Relaxed structures: P-4m2 InGaP2(100) [zincblende (110)] on I-42d CuInSe2(110)

2 cells of InGaP2(100) on 1 of CuInSe2(110), with [011] along [1-11]; the film is strained by +2.7% and +1.7% in the plane and −1.1% along its normal. The learned potential PET-MAD placed the film on the substrate, for up to three pairs of terminations. DFT then relaxed up to 6 Å on each side of the interface, with the rest of the substrate held and the rest of the film rigid, and the same atoms of each slab alone.

The interface (11 Cu, 12 Ga, 23 In, 24 P and 22 Se atoms), relaxed in r2SCAN+rVV10:
92
Lattice="7.1032 0 0 -2.3901 6.689 0 0 0 57.6" pbc="T T F"
Se 2.552 0.927 6.587
Se 4.715 4.078 6.754
Cu 2.667 3.074 7.476
In -1.908 6.515 7.459
Cu 3.309 0.126 8.696
Se 1.193 4.343 8.8
In 5.916 3.265 8.901
Se 5.732 0.689 9.032
Se 2.285 0.762 10.8
In 2.359 3.377 10.923
Cu 4.705 6.684 10.907
Se 4.801 4.273 11.058
Se 5.988 0.937 12.848
In 3.552 0 12.972
Cu -1.195 3.345 12.972
Se 1.099 4.08 13.095
Se 4.65 4.08 14.894
In 0 0 15.017
Cu 2.357 3.345 15.017
Se 2.436 0.937 15.141
Se 1.241 4.282 16.939
Cu 3.552 0 17.063
In -1.195 3.345 17.063
Se 5.845 0.735 17.186
Se 2.294 0.735 18.985
Cu 0 0 19.109
In 2.357 3.345 19.109
Se 4.793 4.282 19.232
Se 5.988 0.937 21.031
In 3.552 0 21.154
Cu -1.195 3.345 21.154
Se 1.099 4.08 21.278
Se 4.65 4.08 23.078
In 0.009 0.005 23.187
Cu 2.364 3.322 23.179
Se 2.447 0.926 23.337
Se 1.247 4.295 25.076
In -1.171 3.33 25.219
Cu 3.541 0.016 25.3
Se 5.855 0.731 25.35
Se 2.318 0.743 27.246
In 2.248 3.352 27.293
Cu -0.044 0.161 27.403
Se 4.727 4.357 27.357
P 5.809 0.948 29.069
P 0.977 4.351 29.227
Ga 3.58 0.106 29.287
Ga 5.885 3.306 29.352
In 7.033 0.093 31.116
P 2.383 0.849 31.205
In 2.316 3.403 31.196
P 4.741 4.214 31.219
P 5.751 0.99 33.143
Ga 3.504 0.079 33.166
Ga 5.854 3.411 33.173
P 0.994 4.341 33.156
In 7.051 0.071 35.132
P 2.389 0.858 35.129
In 2.304 3.416 35.132
P 4.746 4.202 35.129
Ga 3.49 0.072 37.1
P 5.733 0.993 37.102
Ga 5.846 3.416 37.1
P 0.987 4.337 37.102
In 7.051 0.071 39.074
P 2.389 0.858 39.07
In 2.304 3.416 39.074
P 4.746 4.202 39.07
Ga 3.49 0.072 41.041
P 5.733 0.993 41.044
Ga 5.846 3.416 41.041
P 0.987 4.337 41.044
In 7.051 0.071 43.015
P 2.389 0.858 43.011
In 2.304 3.416 43.015
P 4.746 4.202 43.011
Ga 3.49 0.072 44.982
P 5.733 0.993 44.985
Ga 5.846 3.416 44.982
P 0.987 4.337 44.985
In 7.056 0.062 46.932
In 2.309 3.406 46.932
P 2.405 0.837 46.957
P 4.762 4.181 46.957
Ga 3.503 0.064 48.965
P 5.747 0.985 48.955
Ga 5.859 3.409 48.965
P 1.001 4.329 48.955
In 2.629 3.177 50.481
In -2.118 6.521 50.481
P 2.533 0.744 51.032
P 4.89 4.088 51.032

The strained slab of P-4m2 InGaP2(100) [zincblende (110)] alone (12 Ga, 12 In and 24 P atoms), relaxed in r2SCAN+rVV10:
48
Lattice="7.1032 0 0 -2.3901 6.689 0 0 0 35.84" pbc="T T F"
P 5.823 0.937 6.892
P 1.076 4.282 6.892
Ga -0.937 3.197 7.584
Ga 1.42 6.541 7.584
In 7.047 0.075 8.981
In 2.3 3.42 8.981
P 2.373 0.866 9.14
P 4.729 4.211 9.14
P 5.764 0.979 11.034
P 1.017 4.323 11.034
Ga 3.511 0.064 11.097
Ga 5.868 3.408 11.097
In 7.052 0.068 13.039
P 2.391 0.854 13.036
In 2.306 3.412 13.039
P 4.747 4.199 13.036
Ga 3.491 0.068 15.006
P 5.735 0.989 15.009
Ga 5.848 3.413 15.006
P 0.988 4.333 15.009
In 7.052 0.068 16.98
P 2.391 0.854 16.977
In 2.306 3.412 16.98
P 4.747 4.199 16.977
Ga 3.491 0.068 18.948
Ga 5.848 3.413 18.948
P 5.735 0.989 18.95
P 0.988 4.333 18.95
In 7.052 0.068 20.921
P 2.391 0.854 20.918
In 2.306 3.412 20.921
P 4.747 4.199 20.918
Ga 3.491 0.068 22.889
P 5.735 0.989 22.891
Ga 5.848 3.413 22.889
P 0.988 4.333 22.891
In 7.057 0.058 24.839
In 2.311 3.403 24.839
P 2.407 0.833 24.864
P 4.763 4.177 24.864
Ga 3.504 0.061 26.872
P 5.749 0.981 26.862
Ga 5.861 3.405 26.872
P 1.002 4.325 26.862
In 2.631 3.173 28.387
In -2.116 6.518 28.387
P 2.535 0.74 28.939
P 4.891 4.084 28.939

The interface (11 Cu, 12 Ga, 23 In, 24 P and 22 Se atoms), relaxed in r2SCAN+rVV10:
92
Lattice="7.1032 0 0 -2.3901 6.689 0 0 0 60.48" pbc="T T F"
Se 2.552 0.927 7.926
Se 4.715 4.078 8.093
Cu 2.667 3.074 8.814
In -1.908 6.515 8.797
Cu 3.309 0.126 10.035
Se 1.193 4.343 10.138
In 5.916 3.265 10.24
Se 5.732 0.689 10.37
Se 2.285 0.762 12.139
Cu 4.705 6.684 12.245
In 2.359 3.377 12.262
Se 4.801 4.273 12.396
Se 5.988 0.937 14.187
In 3.552 0 14.31
Cu -1.195 3.345 14.31
Se 1.099 4.08 14.434
Se 4.65 4.08 16.232
In 0 0 16.356
Cu 2.357 3.345 16.356
Se 2.436 0.937 16.479
Se 1.241 4.282 18.278
Cu 3.552 0 18.401
In -1.195 3.345 18.401
Se 5.845 0.735 18.525
Se 2.294 0.735 20.324
Cu 0 0 20.447
In 2.357 3.345 20.447
Se 4.793 4.282 20.571
Se 5.988 0.937 22.369
In 3.552 0 22.493
Cu -1.195 3.345 22.493
Se 1.099 4.08 22.616
Se 4.633 4.087 24.39
In 0.002 0.007 24.54
Cu 2.341 3.345 24.548
Se 2.437 0.942 24.652
In -1.178 3.324 26.51
Se 1.24 4.295 26.468
Cu 3.564 0.017 26.567
Se 5.858 0.735 26.72
Se 2.296 0.755 28.47
Se 4.702 4.372 28.594
In 2.248 3.341 28.691
Cu -0.038 0.166 28.784
P 5.975 0.81 30.611
In 3.554 0.114 30.701
In 5.858 3.31 30.775
P 1.126 4.244 30.772
Ga 6.979 0.116 32.622
P 2.138 1.014 32.613
P 4.492 4.369 32.627
Ga 2.271 3.422 32.69
In 3.454 0.098 34.599
P 5.896 0.871 34.617
In 5.807 3.431 34.607
P 1.142 4.223 34.628
Ga 7.003 0.092 36.58
P 2.143 1.012 36.583
Ga 2.256 3.436 36.58
P 4.5 4.357 36.583
In 3.461 0.091 38.554
P 5.902 0.878 38.551
In 5.818 3.436 38.554
P 1.156 4.222 38.551
Ga 7.003 0.092 40.521
P 2.143 1.012 40.524
Ga 2.256 3.436 40.521
P 4.5 4.357 40.524
In 3.461 0.091 42.495
P 5.902 0.878 42.492
In 5.818 3.436 42.495
P 1.156 4.222 42.492
Ga 7.003 0.092 44.463
P 2.143 1.012 44.465
Ga 2.256 3.436 44.463
P 4.5 4.357 44.465
In 3.461 0.091 46.436
P 5.902 0.878 46.433
In 5.818 3.436 46.436
P 1.156 4.222 46.433
Ga 7.027 0.087 48.371
P 2.176 1.002 48.435
Ga 2.28 3.432 48.371
P 4.532 4.347 48.435
P 5.888 0.889 50.327
P 1.141 4.233 50.327
In 3.46 0.096 50.485
In 5.817 3.441 50.485
Ga 2.561 3.226 51.897
Ga -2.186 6.57 51.897
P 2.232 0.958 52.574
P 4.588 4.302 52.574

The strained slab of P-4m2 InGaP2(100) [zincblende (110)] alone (12 Ga, 12 In and 24 P atoms), relaxed in r2SCAN+rVV10:
48
Lattice="7.1032 0 0 -2.3901 6.689 0 0 0 35.84" pbc="T T F"
P 6.037 0.768 6.907
P 1.291 4.113 6.907
In -0.971 3.204 7.453
In 1.385 6.548 7.453
Ga 6.997 0.094 8.962
P 2.144 1.012 8.976
Ga 2.25 3.439 8.962
P 4.5 4.356 8.976
In 3.46 0.085 10.99
P 5.91 0.861 10.977
In 5.816 3.429 10.99
P 1.163 4.205 10.977
Ga 7 0.091 12.948
Ga 2.253 3.436 12.948
P 2.14 1.012 12.95
P 4.497 4.356 12.95
In 3.458 0.091 14.921
P 5.899 0.877 14.918
In 5.815 3.435 14.921
P 1.153 4.222 14.918
Ga 7 0.091 16.889
P 2.14 1.012 16.891
Ga 2.253 3.436 16.889
P 4.497 4.356 16.891
In 3.458 0.091 18.862
P 5.899 0.877 18.859
In 5.815 3.435 18.862
P 1.153 4.222 18.859
Ga 7 0.091 20.83
P 2.14 1.012 20.832
Ga 2.253 3.436 20.83
P 4.497 4.356 20.832
In 3.458 0.091 22.803
P 5.899 0.877 22.8
In 5.815 3.435 22.803
P 1.153 4.222 22.8
Ga 7.024 0.087 24.738
Ga 2.277 3.431 24.738
P 2.173 1.002 24.802
P 4.529 4.346 24.802
P 5.885 0.888 26.695
P 1.138 4.232 26.695
In 3.457 0.096 26.852
In 5.814 3.44 26.852
Ga 2.558 3.225 28.265
Ga -2.188 6.57 28.265
P 2.228 0.957 28.941
P 4.585 4.302 28.941
